Relaxed structures from a DFT study of Fe on Ti's site in TiO2 (I41/amd)

They can include metastable forms and reference structures, such as a clean host or a free molecule. Learned potentials proposed many of the starting structures, and made any amorphous part.

A periodic cell (FeO108Ti53, charge -2, net moment 4 μB), relaxed in DD-r2SCAN (16.6% exact exchange):
162
Lattice="-3.7584 7.5168 9.5413 -7.5168 3.7584 -9.5413 -13.1544 -1.8792 4.7706" pbc="T T T"
Ti -9.4 3.742 -7.161
O -11.278 3.768 -6.756
O -7.513 3.759 -6.748
O -13.159 3.741 -5.185
O -9.391 3.741 -5.186
Ti -15.036 3.761 -4.77
Ti -11.275 3.771 -4.774
Ti -7.518 3.76 -4.776
O -18.772 1.884 -4.353
O -15.017 1.883 -4.355
O -11.267 1.863 -4.368
O -7.509 1.875 -4.362
O -3.755 1.884 -4.361
O -11.275 5.602 -4.399
O -7.519 5.632 -4.361
O -11.274 3.739 -2.813
O -18.801 3.761 -2.796
O -15.047 3.76 -2.797
O -7.513 3.754 -2.8
O -11.274 7.441 -2.847
Ti -18.788 1.868 -2.389
Ti -15.028 1.882 -2.386
Ti -11.274 1.892 -2.399
Ti -7.516 1.877 -2.389
Ti -3.756 1.876 -2.385
Ti -15.034 5.642 -2.382
Ti -7.517 5.637 -2.385
Ti -11.276 5.668 -2.413
O -16.913 1.889 -1.973
O -13.155 1.883 -1.987
O -9.393 1.876 -1.98
O -5.641 1.882 -1.973
O -16.921 5.634 -1.968
O -13.165 5.624 -1.974
O -9.386 5.622 -1.973
O -18.791 1.881 -0.409
O -15.037 1.902 -0.414
O -11.27 1.904 -0.419
O -7.52 1.884 -0.413
O -3.764 1.876 -0.408
O -18.798 5.633 -0.408
O -15.042 5.646 -0.408
O -7.512 5.64 -0.408
O -11.274 5.658 -0.414
O -11.276 9.395 -0.292
Ti -16.912 1.882 0
Ti -13.152 1.874 -0.002
Ti -9.401 1.882 -0.003
Ti -5.641 1.878 0.001
Ti -20.677 5.646 0.005
Ti -16.916 5.642 0.004
Ti -13.149 5.64 -0.003
Ti -9.405 5.643 -0.004
Ti -5.64 5.638 0.006
Ti -13.127 9.393 -0.015
Ti -9.43 9.395 -0.016
O -13.154 0.04 0.37
O -9.405 0.007 0.409
O -5.661 0.003 0.415
O -1.9 0.003 0.414
O -16.918 3.761 0.415
O -13.155 3.78 0.405
O -9.392 3.764 0.409
O -5.64 3.757 0.41
O -16.938 7.511 0.42
O -13.176 7.516 0.418
O -9.372 7.513 0.419
O -16.916 1.882 1.974
O -13.153 1.904 1.958
O -9.393 1.886 1.969
O -5.648 1.879 1.974
O -1.866 1.878 1.972
O -20.656 5.627 1.974
O -16.91 5.634 1.981
O -13.146 5.642 1.977
O -9.404 5.637 1.975
O -5.639 5.634 1.979
O -16.917 9.396 1.988
O -13.164 9.397 1.999
O -9.381 9.397 2
Ti -13.156 -0.026 2.356
Ti -9.401 -0.001 2.383
Ti -5.641 -0.006 2.387
Ti -16.911 3.757 2.39
Ti -13.153 3.753 2.376
Ti -9.391 3.764 2.384
Ti -5.627 3.753 2.39
Ti -20.702 7.517 2.414
Ti -16.926 7.515 2.4
Ti -13.16 7.518 2.384
Ti -9.386 7.525 2.386
O -15.043 0.016 2.796
O -11.268 0.021 2.798
O -7.519 0.013 2.798
O -3.76 3.742 2.772
O -18.788 3.754 2.801
O -15.032 3.763 2.798
O -11.273 3.761 2.799
O -7.52 3.766 2.797
O -22.475 7.515 2.848
O -18.773 7.515 2.814
O -15.029 7.512 2.797
O -11.27 7.521 2.797
O -7.516 7.503 2.8
O -13.154 -0.015 4.357
O -9.395 -0.004 4.361
O -5.643 3.738 4.354
O -16.909 3.75 4.363
O -13.152 3.753 4.361
O -9.395 3.756 4.361
O -20.636 7.516 4.4
O -16.897 7.508 4.369
O -13.146 7.506 4.362
O -9.392 7.512 4.365
Ti -15.027 -0.004 4.768
Ti -11.283 -0.002 4.767
Ti -15.03 3.759 4.777
Ti -11.277 3.76 4.771
Ti -7.516 3.765 4.776
Ti -3.758 3.792 4.788
Ti -18.805 7.516 4.775
Ti -15.036 7.518 4.771
Ti -11.276 7.513 4.765
Ti -7.514 7.51 4.774
O -3.758 5.638 5.064
O -15.029 1.875 5.178
O -11.273 1.878 5.181
O -7.513 1.877 5.181
O -18.775 5.632 5.187
O -15.024 5.629 5.18
O -11.27 5.634 5.181
O -7.502 5.637 5.185
O -15.039 3.753 6.745
O -11.278 3.756 6.744
O -7.539 3.75 6.745
O -15.029 7.512 6.745
O -11.28 7.515 6.745
O -7.534 7.525 6.746
O -18.802 7.519 6.757
Ti -15.043 1.869 7.157
Ti -11.281 1.873 7.158
Ti -18.776 5.641 7.162
Ti -15.036 5.642 7.158
Ti -11.27 5.635 7.166
Ti -7.491 5.638 7.186
Fe -3.762 5.641 7.156
O -16.915 5.647 7.544
O -13.154 1.887 7.567
O -13.16 5.629 7.565
O -9.421 5.636 7.584
O -5.718 5.635 7.618
O -15.031 1.855 9.124
O -11.297 5.637 9.137
O -18.796 5.658 9.128
O -15.034 5.658 9.124
O -7.558 5.637 9.172
Ti -13.158 5.632 9.545
Ti -9.392 5.634 9.545
Ti -16.91 5.609 9.557
O -13.176 3.756 9.956
O -13.142 5.648 11.516
O -16.911 5.717 11.465

A periodic cell (FeO108Ti53, net moment 4 μB), relaxed in r2SCAN:
162
Lattice="-3.7774 7.5549 9.5809 -7.5549 3.7774 -9.5809 -13.221 -1.8887 4.7904" pbc="T T T"
Ti -9.441 3.767 -7.195
O -11.329 3.76 -6.779
O -7.558 3.784 -6.78
O -13.215 3.77 -5.197
O -9.444 3.768 -5.205
Ti -15.105 3.772 -4.79
Ti -11.329 3.755 -4.786
Ti -7.558 3.775 -4.793
O -18.903 1.882 -4.399
O -15.102 1.882 -4.382
O -11.326 1.88 -4.38
O -7.556 1.886 -4.381
O -3.772 1.893 -4.384
O -11.328 5.662 -4.381
O -7.56 5.661 -4.384
O -18.887 3.771 -2.811
O -15.121 3.773 -2.806
O -11.332 3.769 -2.809
O -7.554 3.775 -2.807
O -11.335 7.526 -2.776
Ti -18.892 1.876 -2.407
Ti -15.11 1.881 -2.395
Ti -11.336 1.885 -2.387
Ti -7.556 1.886 -2.394
Ti -3.781 1.891 -2.395
Ti -15.115 5.66 -2.397
Ti -11.332 5.666 -2.368
Ti -7.551 5.661 -2.395
O -17.003 1.875 -1.993
O -13.223 1.897 -1.983
O -9.446 1.888 -1.981
O -5.671 1.897 -1.98
O -17.006 5.662 -1.988
O -13.23 5.653 -1.985
O -9.437 5.655 -1.981
O -11.334 9.443 -0.566
O -18.89 1.882 -0.417
O -15.114 1.89 -0.41
O -11.337 1.892 -0.405
O -7.557 1.89 -0.404
O -3.782 1.883 -0.406
O -18.891 5.663 -0.411
O -15.117 5.674 -0.409
O -11.334 5.655 -0.405
O -7.551 5.671 -0.406
Ti -13.266 9.45 -0.051
Ti -17.006 1.893 -0.005
Ti -13.228 1.912 0.005
Ti -9.447 1.897 0.003
Ti -5.672 1.895 0.006
Ti -1.9 1.893 0.003
Ti -20.782 5.66 0.002
Ti -17.008 5.669 -0.002
Ti -13.233 5.679 -0.003
Ti -9.438 5.672 0
O -13.227 0.003 0.413
O -9.453 0.006 0.411
O -5.669 0.003 0.412
O -1.87 -0.003 0.394
O -17.001 3.778 0.406
O -13.228 3.782 0.406
O -9.442 3.781 0.412
O -5.661 3.78 0.418
O -17.004 7.558 0.407
O -13.207 7.564 0.39
O -9.461 7.561 0.394
O -17.007 1.892 1.982
O -13.22 1.9 1.985
O -9.441 1.895 1.989
O -5.653 1.892 1.994
O -1.912 1.886 1.986
O -20.762 5.658 1.982
O -16.998 5.667 1.983
O -13.23 5.675 1.977
O -9.43 5.675 1.983
O -5.674 5.668 1.991
O -17.007 9.445 1.985
O -13.202 9.444 1.961
O -9.468 9.444 1.961
Ti -13.222 -0.002 2.425
Ti -9.438 0.004 2.398
Ti -5.659 0 2.396
Ti -16.996 3.777 2.395
Ti -13.219 3.781 2.397
Ti -9.438 3.783 2.397
Ti -5.655 3.781 2.408
Ti -20.776 7.554 2.37
Ti -16.996 7.557 2.389
Ti -13.217 7.565 2.384
Ti -9.444 7.566 2.387
O -15.119 0.018 2.81
O -11.326 0.016 2.809
O -7.551 0.011 2.807
O -18.885 3.775 2.809
O -15.111 3.781 2.806
O -11.331 3.794 2.803
O -7.55 3.776 2.811
O -3.779 3.8 2.83
O -22.63 7.556 2.777
O -18.877 7.554 2.812
O -15.105 7.566 2.802
O -11.332 7.551 2.801
O -7.554 7.577 2.805
O -13.223 0.013 4.388
O -9.439 -0.01 4.386
O -16.997 3.778 4.383
O -13.221 3.773 4.38
O -9.445 3.771 4.382
O -5.661 3.792 4.4
O -20.771 7.55 4.385
O -16.989 7.548 4.383
O -13.218 7.552 4.375
O -9.447 7.562 4.374
Ti -22.624 7.556 4.739
Ti -11.327 -0.001 4.789
Ti -3.78 3.735 4.84
Ti -18.886 3.779 4.794
Ti -15.111 3.776 4.793
Ti -11.332 3.776 4.791
Ti -7.556 3.771 4.793
Ti -15.1 7.545 4.791
Ti -18.866 7.55 4.787
Ti -11.332 7.555 4.789
Ti -7.561 7.565 4.788
O -15.117 1.89 5.207
O -11.327 1.888 5.2
O -7.546 1.883 5.196
O -18.878 5.665 5.206
O -15.106 5.663 5.207
O -11.329 5.665 5.202
O -7.57 5.667 5.193
O -3.778 5.667 5.351
O -15.108 3.776 6.781
O -11.349 3.775 6.778
O -7.575 3.77 6.772
O -18.87 7.551 6.782
O -15.122 7.55 6.781
O -11.338 7.555 6.776
O -7.578 7.564 6.771
Ti -15.121 1.887 7.195
Ti -11.338 1.882 7.184
Ti -18.879 5.663 7.196
Ti -15.12 5.661 7.198
Ti -11.336 5.663 7.185
Ti -7.555 5.666 7.158
Fe -3.778 5.666 7.182
O -13.23 1.874 7.598
O -17 5.647 7.621
O -13.231 5.674 7.605
O -9.458 5.664 7.599
O -5.704 5.669 7.566
O -15.117 1.904 9.188
O -18.886 5.647 9.187
O -15.12 5.651 9.191
O -11.339 5.673 9.177
O -7.561 5.671 9.171
Ti -17.006 5.71 9.63
Ti -13.234 5.677 9.586
Ti -9.468 5.672 9.577
O -13.211 3.778 9.986
O -17.002 5.696 11.598
O -13.206 5.675 11.567

A periodic cell (FeO108Ti53, charge -1, net moment 5 μB), relaxed in r2SCAN:
162
Lattice="-3.7774 7.5549 9.5809 -7.5549 3.7774 -9.5809 -13.221 -1.8887 4.7904" pbc="T T T"
Ti -9.447 3.769 -7.187
O -11.334 3.785 -6.779
O -7.555 3.781 -6.776
O -13.223 3.771 -5.2
O -9.443 3.771 -5.199
Ti -15.112 3.779 -4.79
Ti -11.334 3.79 -4.785
Ti -7.558 3.78 -4.792
O -18.874 1.891 -4.374
O -15.104 1.89 -4.379
O -11.33 1.884 -4.384
O -7.552 1.887 -4.382
O -3.775 1.891 -4.381
O -11.332 5.656 -4.393
O -7.555 5.664 -4.381
O -18.892 3.78 -2.802
O -15.116 3.778 -2.804
O -11.335 3.772 -2.81
O -7.555 3.776 -2.805
O -11.334 7.527 -2.826
Ti -18.885 1.883 -2.395
Ti -15.105 1.887 -2.395
Ti -11.333 1.9 -2.402
Ti -7.554 1.886 -2.397
Ti -3.775 1.886 -2.395
Ti -15.108 5.666 -2.393
Ti -11.333 5.696 -2.405
Ti -7.555 5.666 -2.395
O -16.999 1.894 -1.983
O -13.222 1.889 -1.99
O -9.443 1.889 -1.988
O -5.668 1.891 -1.986
O -17.001 5.666 -1.983
O -13.226 5.661 -1.984
O -9.441 5.66 -1.984
O -18.887 1.888 -0.406
O -15.11 1.894 -0.409
O -11.331 1.896 -0.412
O -7.557 1.888 -0.41
O -3.78 1.886 -0.408
O -18.889 5.664 -0.407
O -15.113 5.667 -0.407
O -11.332 5.677 -0.407
O -7.554 5.665 -0.408
O -11.333 9.442 -0.35
Ti -17 1.891 0.001
Ti -13.221 1.881 0.005
Ti -9.448 1.89 -0.002
Ti -5.669 1.889 0.001
Ti -1.887 1.889 0.001
Ti -20.78 5.671 0.001
Ti -17 5.67 0.003
Ti -13.22 5.666 0.003
Ti -9.449 5.669 0
Ti -5.669 5.668 0.003
Ti -13.203 9.442 -0.003
Ti -9.467 9.444 -0.006
O -13.219 0.011 0.396
O -9.445 0.002 0.408
O -5.673 0 0.41
O -1.901 0.002 0.415
O -16.999 3.778 0.411
O -13.22 3.784 0.408
O -9.442 3.779 0.409
O -5.666 3.776 0.407
O -17.007 7.553 0.413
O -13.233 7.553 0.416
O -9.43 7.552 0.416
O -17.002 1.89 1.987
O -13.223 1.895 1.98
O -9.444 1.89 1.984
O -5.672 1.888 1.985
O -1.884 1.89 1.986
O -20.771 5.663 1.985
O -17 5.665 1.989
O -13.22 5.666 1.989
O -9.451 5.664 1.988
O -5.671 5.665 1.986
O -17 9.444 1.991
O -13.224 9.444 2
O -9.443 9.444 2
Ti -13.221 -0.03 2.385
Ti -9.444 -0.002 2.394
Ti -5.665 -0.005 2.396
Ti -16.997 3.776 2.398
Ti -13.22 3.766 2.391
Ti -9.441 3.778 2.395
Ti -5.661 3.774 2.397
Ti -20.806 7.555 2.406
Ti -17.01 7.555 2.403
Ti -13.227 7.552 2.396
Ti -9.44 7.557 2.396
O -15.114 0.008 2.806
O -11.33 0.01 2.807
O -7.556 0.006 2.805
O -18.887 3.777 2.806
O -15.11 3.78 2.805
O -11.332 3.777 2.806
O -7.558 3.781 2.803
O -3.779 3.776 2.791
O -7.557 7.55 2.805
O -22.637 7.556 2.827
O -18.883 7.556 2.811
O -15.11 7.554 2.806
O -11.332 7.555 2.807
O -13.221 -0.013 4.383
O -9.443 -0.002 4.382
O -16.998 3.774 4.383
O -13.22 3.773 4.383
O -9.443 3.775 4.382
O -5.67 3.764 4.376
O -20.767 7.554 4.395
O -16.995 7.552 4.386
O -13.219 7.55 4.385
O -9.442 7.552 4.385
Ti -11.337 0 4.79
Ti -15.11 3.781 4.794
Ti -11.335 3.78 4.791
Ti -7.556 3.781 4.792
Ti -3.779 3.8 4.797
Ti -18.9 7.556 4.786
Ti -15.115 7.559 4.791
Ti -11.336 7.554 4.788
Ti -7.555 7.553 4.79
O -3.777 5.666 5.142
O -15.107 1.887 5.197
O -11.331 1.888 5.2
O -7.553 1.887 5.2
O -18.881 5.665 5.2
O -15.106 5.664 5.197
O -11.329 5.665 5.199
O -7.543 5.666 5.199
O -15.111 3.776 6.775
O -11.333 3.777 6.776
O -7.565 3.774 6.775
O -18.895 7.556 6.78
O -15.11 7.554 6.776
O -11.335 7.555 6.777
O -7.564 7.558 6.776
Ti -15.113 1.884 7.186
Ti -11.333 1.885 7.187
Ti -18.879 5.668 7.188
Ti -15.107 5.671 7.186
Ti -11.322 5.664 7.191
Ti -7.525 5.665 7.197
Fe -3.779 5.667 7.186
O -13.22 1.895 7.594
O -17 5.668 7.582
O -13.221 5.664 7.593
O -9.451 5.667 7.602
O -5.696 5.667 7.617
O -15.108 1.874 9.167
O -18.889 5.677 9.167
O -15.109 5.677 9.166
O -11.339 5.664 9.174
O -7.567 5.664 9.186
Ti -16.998 5.647 9.585
Ti -13.221 5.665 9.579
Ti -9.436 5.666 9.577
O -13.233 3.777 9.99
O -17 5.696 11.546
O -13.216 5.67 11.566

A periodic cell (FeO108Ti53, charge -2, net moment 4 μB), relaxed in r2SCAN:
162
Lattice="-3.7774 7.5549 9.5809 -7.5549 3.7774 -9.5809 -13.221 -1.8887 4.7904" pbc="T T T"
Ti -9.448 3.764 -7.189
O -11.334 3.786 -6.782
O -7.554 3.781 -6.777
O -13.223 3.765 -5.201
O -9.442 3.766 -5.201
Ti -15.112 3.779 -4.79
Ti -11.331 3.791 -4.787
Ti -7.554 3.781 -4.793
O -18.87 1.892 -4.376
O -15.098 1.89 -4.379
O -11.327 1.879 -4.386
O -7.551 1.885 -4.383
O -3.778 1.891 -4.382
O -11.333 5.646 -4.402
O -7.557 5.661 -4.382
O -18.895 3.779 -2.803
O -15.119 3.776 -2.804
O -11.333 3.765 -2.813
O -7.552 3.773 -2.806
O -11.331 7.512 -2.832
Ti -18.883 1.881 -2.398
Ti -15.103 1.891 -2.395
Ti -11.331 1.903 -2.404
Ti -7.553 1.889 -2.397
Ti -3.776 1.887 -2.395
Ti -15.107 5.671 -2.392
Ti -11.332 5.7 -2.411
Ti -7.556 5.667 -2.395
O -17 1.895 -1.984
O -13.223 1.889 -1.993
O -9.443 1.885 -1.989
O -5.669 1.888 -1.986
O -17.005 5.663 -1.982
O -13.229 5.657 -1.985
O -9.438 5.656 -1.984
O -18.888 1.888 -0.407
O -15.113 1.901 -0.41
O -11.331 1.904 -0.412
O -7.557 1.893 -0.41
O -3.78 1.889 -0.407
O -18.892 5.664 -0.406
O -15.116 5.671 -0.406
O -11.332 5.682 -0.408
O -7.551 5.667 -0.407
O -11.332 9.444 -0.334
Ti -16.996 1.891 0
Ti -13.218 1.882 0.004
Ti -9.448 1.889 -0.002
Ti -5.669 1.886 0.001
Ti -1.886 1.885 -0.001
Ti -20.778 5.673 0.004
Ti -16.999 5.67 0.003
Ti -13.218 5.666 0
Ti -9.451 5.668 -0.003
Ti -5.67 5.665 0.004
Ti -13.201 9.44 -0.012
Ti -9.473 9.441 -0.014
O -13.223 0.02 0.387
O -9.449 0.005 0.408
O -5.679 0.002 0.411
O -1.904 0.003 0.413
O -17.004 3.779 0.411
O -13.223 3.79 0.405
O -9.442 3.782 0.407
O -5.666 3.778 0.408
O -17.014 7.553 0.413
O -13.238 7.555 0.414
O -9.426 7.554 0.415
O -16.998 1.891 1.987
O -13.219 1.903 1.977
O -9.441 1.894 1.983
O -5.673 1.89 1.985
O -1.882 1.889 1.985
O -20.766 5.66 1.986
O -16.996 5.665 1.99
O -13.216 5.669 1.988
O -9.45 5.667 1.987
O -5.67 5.665 1.988
O -16.999 9.445 1.994
O -13.225 9.445 2.002
O -9.44 9.445 2.003
Ti -13.224 -0.031 2.378
Ti -9.449 -0.003 2.393
Ti -5.669 -0.008 2.396
Ti -16.999 3.775 2.398
Ti -13.223 3.767 2.388
Ti -9.442 3.779 2.394
Ti -5.659 3.773 2.399
Ti -20.81 7.554 2.412
Ti -17.014 7.553 2.405
Ti -13.229 7.552 2.394
Ti -9.438 7.56 2.395
O -15.114 0.008 2.805
O -11.326 0.012 2.807
O -7.554 0.008 2.805
O -18.883 3.774 2.807
O -15.108 3.78 2.805
O -11.33 3.78 2.806
O -7.557 3.785 2.804
O -3.779 3.773 2.789
O -7.556 7.548 2.806
O -22.622 7.553 2.833
O -18.875 7.555 2.814
O -15.107 7.554 2.806
O -11.33 7.558 2.806
O -13.22 -0.012 4.383
O -9.441 -0.004 4.383
O -16.995 3.773 4.384
O -13.218 3.772 4.383
O -9.443 3.773 4.382
O -5.67 3.76 4.377
O -16.989 7.549 4.387
O -13.217 7.546 4.384
O -20.757 7.555 4.403
O -9.442 7.55 4.385
Ti -11.339 -0.003 4.788
Ti -15.109 3.778 4.795
Ti -11.334 3.779 4.791
Ti -7.553 3.784 4.794
Ti -3.775 3.806 4.805
Ti -18.901 7.553 4.788
Ti -15.113 7.558 4.791
Ti -11.333 7.554 4.787
Ti -7.552 7.552 4.792
O -3.779 5.665 5.126
O -15.106 1.887 5.197
O -11.329 1.887 5.2
O -7.552 1.885 5.199
O -18.876 5.664 5.202
O -15.102 5.661 5.198
O -11.327 5.663 5.199
O -7.544 5.664 5.199
O -15.113 3.774 6.776
O -11.336 3.775 6.776
O -7.568 3.771 6.775
O -18.897 7.556 6.783
O -15.109 7.551 6.776
O -11.336 7.552 6.777
O -7.563 7.559 6.777
Ti -15.115 1.883 7.187
Ti -11.334 1.886 7.188
Ti -18.875 5.67 7.19
Ti -15.108 5.673 7.188
Ti -11.322 5.667 7.194
Ti -7.524 5.669 7.204
Fe -3.781 5.669 7.186
O -13.222 1.894 7.595
O -17.001 5.67 7.58
O -13.225 5.66 7.594
O -9.458 5.663 7.605
O -5.711 5.663 7.624
O -15.109 1.87 9.167
O -18.891 5.681 9.169
O -15.111 5.683 9.168
O -11.345 5.668 9.177
O -7.576 5.667 9.194
Ti -16.995 5.646 9.594
Ti -13.222 5.662 9.582
Ti -9.438 5.663 9.578
O -13.238 3.776 9.99
O -16.996 5.71 11.539
O -13.213 5.673 11.567
